Relaxed surfaces of MgTaN2 (R-3m)

Miller indices refer to the conventional cell with roughly a = 3.0 Å, c = 15.2 Å. A slab's termination, or an adsorbate's site, needn't be the most stable one. Unless it was free, the lattice is the bulk crystal's, which may come from another functional.

A (10-14) slab (4 Mg, 8 N and 4 Ta atoms), relaxed in RPBE:
16
Lattice="3.0777 0 0 0 6.335 0 0 0 21.5643" pbc="T T F"
N 0 0.172 7.425
Mg 1.539 1.885 7.434
N 0 3.586 7.366
Ta 1.539 5.028 7.648
N 1.539 1.812 9.605
N 1.539 4.974 9.632
Mg 0 3.327 9.677
Ta 0 0.285 9.77
Ta 1.539 1.564 11.794
N 0 3.21 11.932
Mg 1.539 4.857 11.888
N 0 0.037 11.959
Ta 0 3.156 13.916
N 1.539 1.677 14.139
Mg 0 6.299 14.131
N 1.539 4.598 14.199

A (10-14) slab with Cl added as an adsorbate (1 Cl, 8 Mg, 16 N and 8 Ta atoms), relaxed in RPBE with the first 16 atoms held:
33
Lattice="6.1555 0 0 0 6.335 0 0 0 21.5643" pbc="T T F"
N 0 3.586 6.116
N 3.078 3.586 6.116
N 0 0.172 6.175
N 3.078 0.172 6.175
Mg 1.539 1.885 6.184
Mg 4.617 1.885 6.184
Ta 1.539 5.028 6.398
Ta 4.617 5.028 6.398
N 1.539 1.812 8.355
N 4.617 1.812 8.355
Mg 0 3.327 8.427
Mg 3.078 3.327 8.427
N 1.539 4.974 8.382
N 4.617 4.974 8.382
Ta 0 0.285 8.52
Ta 3.078 0.285 8.52
Ta 1.58 1.598 10.542
Ta 4.603 1.591 10.541
N 0.012 0.079 10.692
N 3.081 0.059 10.721
N 6.147 3.22 10.689
Mg 1.57 4.838 10.666
Mg 4.588 4.843 10.659
N 3.076 3.184 10.758
Ta 6.036 3.212 12.673
N 1.56 1.681 12.842
N 4.672 1.685 12.813
Mg 0.051 0.006 12.864
N 1.559 4.628 12.914
N 4.682 4.657 12.891
Mg 3.158 6.324 12.902
Ta 2.936 3.167 12.964
Cl 3.156 3.081 15.378

A (10-14) slab with Cl added as an adsorbate (1 Cl, 8 Mg, 16 N and 8 Ta atoms), relaxed in RPBE with the first 16 atoms held:
33
Lattice="6.1555 0 0 0 6.335 0 0 0 21.5643" pbc="T T F"
N 0 3.586 6.116
N 3.078 3.586 6.116
N 0 0.172 6.175
N 3.078 0.172 6.175
Mg 1.539 1.885 6.184
Mg 4.617 1.885 6.184
Ta 1.539 5.028 6.398
Ta 4.617 5.028 6.398
N 1.539 1.812 8.355
N 4.617 1.812 8.355
Mg 0 3.327 8.427
Mg 3.078 3.327 8.427
N 1.539 4.974 8.382
N 4.617 4.974 8.382
Ta 0 0.285 8.52
Ta 3.078 0.285 8.52
Ta 1.544 1.571 10.552
Ta 4.622 1.561 10.555
N 0.007 0.078 10.722
N 3.081 0.077 10.722
N 3.096 3.223 10.682
N 6.145 3.223 10.682
Mg 1.543 4.896 10.665
Mg 4.621 4.909 10.701
Ta 0.005 3.207 12.665
Ta 3.075 3.208 12.664
N 1.547 1.764 12.754
N 1.547 4.571 12.847
N 4.626 1.71 12.866
N 4.626 4.611 12.973
Mg 0.075 0.013 13.21
Mg 3.036 0.013 13.21
Cl 1.558 0.1 15.283

A (10-14) slab with OH added as an adsorbate (1 H, 8 Mg, 16 N, 1 O and 8 Ta atoms), relaxed in RPBE with the first 16 atoms held:
34
Lattice="6.1555 0 0 0 6.335 0 0 0 21.5643" pbc="T T F"
N 0 3.586 6.116
N 3.078 3.586 6.116
N 0 0.172 6.175
N 3.078 0.172 6.175
Mg 1.539 1.885 6.184
Mg 4.617 1.885 6.184
Ta 1.539 5.028 6.398
Ta 4.617 5.028 6.398
N 1.539 1.812 8.355
N 4.617 1.812 8.355
Mg 0 3.327 8.427
Mg 3.078 3.327 8.427
N 1.539 4.974 8.382
N 4.617 4.974 8.382
Ta 0 0.285 8.52
Ta 3.078 0.285 8.52
Ta 1.516 1.596 10.541
Ta 4.661 1.602 10.54
N 0.002 0.054 10.718
N 3.086 0.082 10.689
N 3.066 3.223 10.68
Mg 1.5 4.834 10.661
Mg 4.651 4.829 10.668
N 6.154 3.177 10.758
Ta 2.977 3.214 12.66
Mg 3.119 0.005 12.845
N 1.586 1.685 12.821
N 4.631 1.682 12.861
N 1.598 4.649 12.925
N 4.619 4.626 12.912
Mg 0.064 6.317 12.874
Ta 6.025 3.156 13.037
O 0.019 3.099 15.002
H 0.737 3.481 15.524

A (10-14) slab with OH added as an adsorbate (1 H, 8 Mg, 16 N, 1 O and 8 Ta atoms), relaxed in RPBE with the first 16 atoms held:
34
Lattice="6.1555 0 0 0 6.335 0 0 0 21.5643" pbc="T T F"
N 0 3.586 6.116
N 3.078 3.586 6.116
N 0 0.172 6.175
N 3.078 0.172 6.175
Mg 1.539 1.885 6.184
Mg 4.617 1.885 6.184
Ta 1.539 5.028 6.398
Ta 4.617 5.028 6.398
N 1.539 1.812 8.355
N 4.617 1.812 8.355
Mg 0 3.327 8.427
Mg 3.078 3.327 8.427
N 1.539 4.974 8.382
N 4.617 4.974 8.382
Ta 0 0.285 8.52
Ta 3.078 0.285 8.52
Ta 1.539 1.563 10.552
Ta 4.617 1.553 10.556
N 0.003 0.072 10.721
N 3.075 0.071 10.72
N 3.095 3.22 10.681
N 6.138 3.22 10.682
Mg 1.539 4.893 10.671
Mg 4.617 4.911 10.71
N 1.539 1.763 12.742
Ta 3.077 3.197 12.661
Ta 6.155 3.197 12.662
N 4.618 1.697 12.886
N 1.54 4.54 12.857
N 4.618 4.594 13.014
Mg 0.113 0.024 13.268
Mg 2.972 0.021 13.269
O 1.542 0.141 14.806
H 1.545 5.76 15.46

A (10-14) slab (8 Mg, 16 N and 8 Ta atoms), relaxed in RPBE with the first 16 atoms held:
32
Lattice="6.1555 0 0 0 6.335 0 0 0 21.5643" pbc="T T F"
N 0 3.586 6.116
N 3.078 3.586 6.116
N 0 0.172 6.175
N 3.078 0.172 6.175
Mg 1.539 1.885 6.184
Mg 4.617 1.885 6.184
Ta 1.539 5.028 6.398
Ta 4.617 5.028 6.398
N 1.539 1.812 8.355
N 4.617 1.812 8.355
Mg 0 3.327 8.427
Mg 3.078 3.327 8.427
N 1.539 4.974 8.382
N 4.617 4.974 8.382
Ta 0 0.285 8.52
Ta 3.078 0.285 8.52
Ta 1.538 1.563 10.545
Ta 4.616 1.562 10.545
Mg 1.539 4.855 10.64
Mg 4.617 4.854 10.639
N 3.077 0.034 10.711
N 6.155 0.035 10.712
N 0.001 3.207 10.685
N 3.078 3.208 10.686
Ta 0.004 3.154 12.67
Ta 3.083 3.154 12.67
N 1.538 1.676 12.892
N 4.615 1.677 12.895
Mg 0.001 6.298 12.88
Mg 3.077 6.299 12.879
N 1.536 4.595 12.951
N 4.614 4.596 12.952
